Relaxed surfaces of Li2MoO4 (Fd-3m)

Miller indices refer to the conventional cell with roughly a = 8.4 Å. A slab's termination, or an adsorbate's site, needn't be the most stable one. Unless it was free, the lattice is the bulk crystal's, which may come from another functional.

A (110) slab (16 Li, 8 Mo and 32 O atoms), relaxed in r2SCAN+rVV10+U:
56
Lattice="5.9198 0 0 0 8.3718 0 0 0 26.4195" pbc="T T F"
O 1.48 0.444 6.922
Li 4.44 1.998 7.121
O 4.44 0.164 7.519
Li 1.48 7.082 7.765
O 0.027 2.781 7.852
O 2.933 2.781 7.852
Mo 1.48 1.755 8.071
O 3.011 6.265 8.534
O 5.868 6.265 8.534
Mo 4.44 7.305 8.744
Li 2.962 4.346 9.048
Li 5.918 4.346 9.048
O 1.48 0.959 9.643
O 1.48 3.708 10.128
O 4.44 3.968 10.281
O 4.44 8.141 10.322
Li 4.44 1.836 10.491
Mo 1.48 2.665 11.566
O 2.987 1.744 11.767
O 5.893 1.744 11.767
Mo 4.44 4.955 11.791
O 3.034 5.996 11.766
O 5.846 5.996 11.766
Li 3.067 8.036 11.885
Li 5.812 8.036 11.885
O 1.48 3.778 12.951
Li 1.48 5.962 13.052
O 4.44 3.912 13.239
O 1.48 8.098 13.181
Li 4.44 1.776 13.368
O 4.44 7.964 13.468
Li 0.108 3.85 14.535
Li 2.852 3.85 14.535
Mo 1.48 0.769 14.628
O 0.074 1.81 14.653
O 2.886 1.81 14.653
O 0.027 5.93 14.652
O 2.933 5.93 14.652
Mo 4.44 6.851 14.854
Li 1.48 6.022 15.928
O 1.48 3.955 16.098
O 1.48 8.154 16.139
O 4.44 7.894 16.291
O 4.44 5.145 16.777
Li 0.002 0.16 17.371
Li 2.958 0.16 17.371
Mo 1.48 3.119 17.675
O 0.052 2.079 17.885
O 2.908 2.079 17.885
Mo 4.44 5.941 18.348
O 2.986 6.967 18.567
O 5.893 6.967 18.567
Li 4.44 2.897 18.655
O 1.48 4.349 18.9
Li 1.48 6.184 19.298
O 4.44 4.63 19.498

A (100) slab (12 Li, 6 Mo and 24 O atoms), relaxed in r2SCAN+rVV10+U:
42
Lattice="5.9198 0 0 0 5.9198 0 0 0 27.1836" pbc="T T F"
O 4.302 1.549 7.205
O 4.3 4.324 7.204
Li 3.469 5.897 7.453
Mo 4.303 2.937 8.248
O 2.808 2.937 9.258
O 5.79 2.937 9.28
O 2.849 5.897 9.33
Li 1.298 1.484 9.5
Li 1.298 4.39 9.5
O 5.743 5.897 9.493
Mo 4.266 5.896 10.432
Li 2.813 2.937 11.441
Li 5.726 2.937 11.436
O 1.325 1.428 11.515
O 4.256 1.43 11.452
O 1.324 4.446 11.514
O 4.256 4.444 11.452
Mo 1.312 5.897 12.537
Li 4.267 1.457 13.574
O 2.757 2.937 13.592
O 5.781 2.937 13.596
Li 4.267 4.417 13.574
O 2.757 5.897 13.557
O 5.781 5.897 13.553
Mo 1.312 2.937 14.612
O 1.324 1.486 15.634
O 1.325 4.388 15.634
O 4.256 1.484 15.697
O 4.256 4.39 15.697
Li 2.813 5.897 15.707
Li 5.726 5.897 15.713
Mo 4.266 2.937 16.717
Li 1.298 1.43 17.649
Li 1.298 4.444 17.648
O 5.743 2.937 17.656
O 2.849 2.937 17.819
O 2.808 5.896 17.891
O 5.79 5.897 17.869
Mo 4.303 5.897 18.901
Li 3.469 2.937 19.696
O 4.3 1.364 19.945
O 4.302 4.509 19.944

A (310) slab (32 Li, 16 Mo and 64 O atoms), relaxed in r2SCAN+rVV10+U:
112
Lattice="8.3718 0 0 0 13.237 0 0 0 26.4353" pbc="T T F"
O 4.035 2.257 7.175
O 0.08 8.751 7.269
O 2.071 4.141 7.969
O 1.944 10.733 7.952
Li 0.223 4.177 8.119
Mo 3.078 2.75 8.483
O 8.165 5.952 8.476
Mo 1.057 9.344 8.526
O 4.431 12.711 8.544
Li 1.756 6.105 8.627
Li 2.56 12.431 8.558
O 2.014 1.373 9.028
O 2.181 7.974 9.08
O 6.075 7.884 9.207
O 6.493 1.329 9.274
Li 4.109 8.223 9.413
Li 0.066 1.489 9.516
Mo 5.41 0.039 9.846
O 4.174 3.314 9.812
Mo 7.148 6.609 9.769
O 8.36 3.413 9.907
Li 6.327 9.902 9.943
O 8.344 9.912 9.873
Li 6.185 3.204 10.002
O 4.212 10.026 10.049
O 6.163 5.272 10.424
O 6.394 11.92 10.481
O 2.056 5.333 10.575
O 2.129 11.946 10.574
Li 4.15 5.189 10.698
Li 0.045 11.75 10.71
O 8.228 7.219 11.043
Li 2.189 0.661 11.099
O 4.304 0.653 11.128
Li 2.073 7.362 11.108
Mo 1.028 4.041 11.22
O 4.188 7.275 11.235
O 0.021 0.687 11.296
Mo 3.144 10.658 11.28
Li 4.187 2.598 11.8
O 2.044 2.727 11.822
Li 8.355 9.211 11.799
O 6.321 2.63 11.93
O 6.252 9.227 11.903
O 2.119 9.325 11.86
O 0.01 4.647 12.532
Mo 5.227 7.925 12.523
Mo 7.342 1.33 12.573
O 4.17 4.614 12.572
Li 6.267 4.641 12.554
Li 6.267 11.246 12.555
O 0.026 11.266 12.623
O 4.159 11.294 12.595
Li 4.187 0.006 13.187
O 6.32 0.041 13.218
Li 0.001 6.613 13.248
O 2.134 6.577 13.217
O 6.245 6.628 13.175
O 2.059 13.228 13.26
O 4.212 8.589 13.812
O 8.345 8.562 13.84
Li 2.082 1.977 13.881
O 4.196 1.972 13.903
O 8.356 2.005 13.863
Mo 3.156 5.289 13.862
Li 2.081 8.609 13.88
Mo 1.041 11.93 13.912
O 2.135 3.988 14.505
O 2.066 10.629 14.533
O 6.23 3.892 14.614
Li 0.001 4.02 14.635
O 6.305 10.531 14.575
Li 4.17 10.644 14.636
O 4.207 5.931 15.139
Mo 5.214 2.578 15.215
Mo 7.329 9.197 15.155
O 0.002 12.581 15.2
O 0.118 5.966 15.308
Li 6.375 5.958 15.336
Li 6.259 12.493 15.327
O 4.042 12.637 15.393
Li 8.336 1.43 15.737
Li 4.231 8.105 15.725
O 6.241 1.285 15.86
O 6.314 7.91 15.861
O 1.977 1.347 16.012
O 2.208 7.935 15.955
Li 1.999 3.415 16.433
O 0.026 9.829 16.386
O 4.174 3.206 16.528
Li 2.142 9.953 16.492
O 8.36 3.304 16.624
Mo 1.224 6.579 16.59
O 4.158 9.943 16.562
Mo 2.962 0.01 16.666
Li 4.252 5.13 16.919
Li 8.295 11.633 17.022
O 2.307 5.29 17.162
O 1.889 11.972 17.228
O 6.2 5.245 17.407
O 6.367 11.882 17.355
Li 5.942 0.513 17.808
O 0.245 7.145 17.892
Li 6.746 7.425 17.878
Mo 5.243 10.512 17.909
O 3.979 0.667 17.959
Mo 7.264 3.868 17.952
Li 4.409 2.442 18.316
O 6.257 2.477 18.466
O 6.13 9.122 18.484
O 4.266 11.105 19.167
O 8.221 4.362 19.26

A (210) slab (24 Li, 12 Mo and 48 O atoms), relaxed in r2SCAN+rVV10+U with the first 36 atoms held:
84
Lattice="8.3718 0 0 -4.1859 9.36 0 0 0 27.6224" pbc="T T F"
Mo 7.325 1.404 11.471
Li 4.186 0 11.939
O 6.302 0.031 11.929
Li -2.093 4.68 11.939
O 0.023 4.67 11.908
O -2.116 9.329 11.949
O 4.163 4.69 11.97
Mo -3.139 7.956 12.407
O -0.023 1.862 12.844
Li 2.093 1.872 12.875
O 4.209 1.882 12.906
O 2.116 6.521 12.885
O -2.116 6.583 12.865
Li 0 6.552 12.875
Mo 3.139 5.148 13.343
Li 0 3.744 13.811
O 6.256 3.713 13.821
O 2.116 3.775 13.801
O -0.023 8.434 13.842
Li 2.093 8.424 13.811
O 4.209 8.414 13.78
Mo 5.232 2.34 14.279
Li 0 0.936 14.747
O 6.256 0.967 14.737
Li -2.093 5.616 14.747
O 4.163 5.606 14.716
O 2.116 0.905 14.757
O 0.023 5.626 14.778
Mo -1.046 8.892 15.215
O -0.023 2.818 15.714
Li 2.093 2.808 15.683
O 4.209 2.798 15.652
O -2.07 7.519 15.673
O 2.07 7.457 15.693
Li 4.186 7.488 15.683
Mo 1.046 6.084 16.151
O 4.117 0.486 7.186
O -0.338 6.674 8.096
O 6.158 2.211 8.199
Li -0.357 2.058 8.431
Mo 5.127 0.777 8.518
O 2.045 8.744 8.801
O -2.481 8.421 8.96
O 0.036 3.744 9.182
Li 6.448 3.793 9.238
Li 1.247 7.115 9.297
Mo -1.468 7.016 9.354
Li 3.935 8.569 9.387
O -2.463 5.539 9.746
O -0.029 1.012 10.048
O 4.078 1.068 9.967
O 2.115 5.541 9.968
Li 2.105 0.749 10.097
Li 4.034 5.748 10.369
Mo 1.069 4.225 10.525
O -0.365 7.418 10.691
O 6.282 2.778 11.04
O 2.101 2.853 10.955
O 4.243 7.526 11.019
Li 4.174 2.691 11.143
Li 4.166 4.862 16.522
O 2.086 4.711 16.608
O 0.011 9.335 16.572
O 6.222 4.597 16.68
Li 2.171 9.269 16.716
O 0.186 0.106 16.792
Mo -1.119 3.206 17.088
Li 4.226 1.77 17.283
O -0.019 6.512 17.472
Li -2.103 6.67 17.542
O 4.282 6.553 17.571
O 6.207 1.831 17.653
O 2.31 1.976 17.757
Mo 1.287 0.529 18.142
Li 0.111 8.191 18.332
O -0.129 3.658 18.417
Li 1.757 3.894 18.459
O -1.839 8.524 18.506
O 2.069 8.327 18.63
Mo 3.214 6.912 18.999
Li 6.81 0.706 19.192
O 2.346 5.446 19.378
O 0.269 0.893 19.496
O 4.193 7.321 20.325

A (210) slab (36 Li, 18 Mo and 72 O atoms), relaxed in r2SCAN+rVV10+U with the first 36 atoms held:
126
Lattice="8.3718 0 0 -4.1859 9.36 0 0 0 33.2384" pbc="T T F"
Mo 5.232 2.34 14.279
Li 0 0.936 14.747
O 6.256 0.967 14.737
Li -2.093 5.616 14.747
O 4.163 5.606 14.716
O 2.116 0.905 14.757
O 0.023 5.626 14.778
Mo -1.046 8.892 15.215
O -0.023 2.818 15.714
Li 2.093 2.808 15.683
O 4.209 2.798 15.652
O -2.07 7.519 15.673
O 2.07 7.457 15.693
Li 4.186 7.488 15.683
Mo 1.046 6.084 16.151
O 0.023 0.01 16.65
Li 6.279 0 16.619
O -2.07 4.649 16.629
O 2.07 4.711 16.609
Li 4.186 4.68 16.619
O -0.023 9.35 16.588
Mo -1.046 3.276 17.087
O 6.302 1.903 17.545
O 0.023 6.542 17.524
O 2.07 1.841 17.565
Li 4.186 1.872 17.555
Li -2.093 6.552 17.555
O 4.163 6.562 17.586
Mo 1.046 0.468 18.023
O -0.023 3.734 18.46
Li 2.093 3.744 18.491
O 4.209 3.754 18.522
Li 0 8.424 18.491
O 2.116 8.393 18.501
O -2.116 8.455 18.481
Mo 3.139 7.02 18.959
O 4.129 0.508 7.167
O -0.308 6.755 8.128
O 6.152 2.231 8.194
Li -0.363 2.053 8.392
Mo 5.158 0.77 8.49
Li 1.489 6.971 8.623
O 2.11 8.741 8.69
O 0.092 3.767 9.004
O -2.472 8.479 8.996
Li 6.486 3.854 9.207
Mo -1.442 7.093 9.402
Li 3.937 8.628 9.464
O -2.437 5.612 9.741
O 2.232 5.567 9.714
O 4.134 1.021 9.962
Li 2.104 0.835 10.122
O -0.059 1.093 10.052
Mo 1.177 4.259 10.307
Li 4.058 5.805 10.376
O 2.163 2.868 10.786
O -0.452 7.502 10.808
O 6.27 2.915 11.01
Li 4.183 2.71 11.14
O 4.258 7.575 11.074
Mo 7.313 1.545 11.472
O 0.161 4.75 11.673
Li 0.02 9.304 11.759
O 6.3 0.2 11.923
O 4.107 4.69 11.944
Li 6.194 4.722 11.943
O 2.05 0.05 11.982
Mo -3.107 7.998 12.452
Li 0.019 6.585 12.685
O -0.007 1.952 12.834
Li 2.097 1.871 12.918
O 4.191 1.892 12.917
O 2.096 6.499 12.942
O -2.129 6.574 12.873
Mo 3.111 5.142 13.364
Li 2.091 8.414 13.746
O 6.254 3.713 13.802
Li 0.024 3.768 13.843
O 2.092 3.756 13.805
O -0.044 8.44 13.824
O 4.203 8.44 13.8
O 0.037 0.936 19.404
O 4.161 0.947 19.433
Li 6.304 0.927 19.439
O -2.111 5.588 19.431
Li -0.016 5.613 19.443
O 2.119 5.649 19.433
Mo 5.246 4.211 19.885
O 4.173 7.495 20.317
O 2.134 2.794 20.408
O 6.256 2.84 20.373
Li -2.087 7.484 20.365
O 0.019 7.467 20.35
Li 0.004 2.824 20.463
Mo 3.143 1.393 20.81
O 2.125 0.02 21.258
O 4.231 4.687 21.264
O 2.072 9.308 21.322
Li 0.03 0.04 21.405
Li 2.065 4.702 21.376
O -0.149 4.683 21.452
Mo 1.047 7.911 21.729
Li 4.15 6.733 22.129
O 4.197 1.821 22.178
O 2.076 6.542 22.222
Li 6.316 1.774 22.333
O 0.151 1.943 22.387
O -2.212 6.51 22.378
Mo -1.215 5.102 22.821
Li 4.188 3.627 22.885
O -0.021 8.344 23.043
Li -2.12 8.501 23.149
O 4.256 8.431 23.201
O 6.123 3.712 23.368
O 2.263 3.833 23.357
Mo 1.254 2.376 23.737
Li 4.277 0.675 23.911
O 2.325 1.019 24.098
O -0.195 5.545 24.134
Li 1.702 5.754 24.099
O 6.218 0.822 24.259
Mo 3.179 8.771 24.628
Li 6.761 2.552 24.851
O 2.317 7.299 24.996
O 0.237 2.731 25.091
O 4.15 9.181 25.96

A (531) slab (32 Li, 16 Mo and 64 O atoms), relaxed in r2SCAN+rVV10+U with the first 51 atoms held:
112
Lattice="10.2533 0 0 -1.7089 10.1099 0 0 0 27.9536" pbc="T T F"
O 3.38 0.571 11.512
O 8.544 0.559 11.535
O 2.545 5.667 11.504
Mo 1.709 7.221 11.677
Li 1.709 3.755 11.854
Mo 1.709 0.289 12.031
O 0.873 1.843 12.204
O 6 1.9 12.235
O 0.037 6.939 12.196
O 5.127 6.951 12.173
Li 5.127 0 12.562
Li -0.854 5.055 12.562
Li 4.272 5.055 12.562
O 8.507 3.171 12.927
O 2.545 8.21 12.888
O 7.671 8.267 12.919
O 3.418 3.158 12.95
Mo 6.836 9.821 13.092
Li 6.836 6.355 13.269
Mo 6.836 2.889 13.446
O 6 4.442 13.619
O 5.164 9.539 13.611
O 0 9.551 13.588
O 0.873 4.499 13.65
Li 0 2.6 13.977
Li -0.854 7.655 13.977
Li 4.272 7.655 13.977
O 9.38 0.7 14.303
O 4.253 0.757 14.334
O 3.38 5.771 14.342
O 8.544 5.758 14.365
Mo 3.418 2.311 14.507
Li 1.709 8.954 14.684
Mo 1.709 5.488 14.861
O 1.746 2.028 15.026
O 6.836 2.041 15.003
O 0.873 7.042 15.034
O 6 7.099 15.065
Li 0.854 0.144 15.392
Li 5.981 0.144 15.392
Li 5.127 5.199 15.392
O 4.253 3.3 15.719
O 9.38 3.357 15.75
O 3.418 8.358 15.781
O 8.507 8.37 15.757
Mo 8.544 4.911 15.923
Li 8.544 1.444 16.099
Mo 6.836 8.088 16.276
O 1.709 4.641 16.418
O 6.873 4.628 16.442
O 6 9.642 16.449
O 2.031 2.547 7.156
O 9.473 4.27 8.014
O 1.695 5.547 8.608
Li 7.598 7.001 8.604
O 2.761 0.269 8.692
Mo 1.862 1.819 8.676
O 6.694 5.377 8.679
Li 8.994 2.673 8.786
O 0.118 1.421 8.984
Mo 0.047 5.348 9.106
O -0.848 6.968 9.163
Li 0.186 8.649 9.161
O 4.33 6.877 9.481
Li 3.254 5.016 9.641
O 7.4 2.854 9.841
O 2.568 2.919 9.933
Li 2.462 9.777 9.857
Li 9.588 0.004 10.011
O 6.817 8.16 9.985
Mo 6.696 4.47 10.153
O 1.711 8.072 10.154
Mo 5.153 7.86 10.609
Li 6.961 1.206 10.729
O 5.013 4.242 10.705
O 0.053 4.583 10.701
O 4.298 9.458 10.687
O -0.821 9.383 10.826
Li 8.602 7.448 11.023
Li 4.051 2.554 11.156
O 7.585 5.455 11.358
Li 6.116 2.687 16.647
O 0.943 9.827 16.682
Li 0.857 2.694 16.786
Li 0.092 8.013 17.036
O -0.906 5.934 17.133
Li 3.322 4.039 17.204
O -0.017 0.889 17.257
O 5.209 1.04 17.306
O 4.265 5.868 17.282
Mo 3.39 7.456 17.333
Mo 3.508 0.79 17.837
O 1.745 7.104 17.846
Li 0.734 5.353 17.934
O 6.76 7.274 17.874
O 2.649 2.397 18.041
O 7.666 2.355 18.032
Li 6.148 5.478 18.021
Li 6.905 0.487 18.208
O 4.18 8.443 18.543
Li 8.435 6.706 18.686
O -1.054 8.502 18.659
O -0.03 3.724 18.813
Mo 8.446 10.105 18.81
Mo 8.466 3.436 19.234
O 3.541 0.027 19.349
O 7.592 5.002 19.272
Li 5.863 8.266 19.288
O 6.746 9.869 19.283
Li 1.371 2.596 19.485
O 0.714 0.953 20.007
O 8.368 2.719 20.766
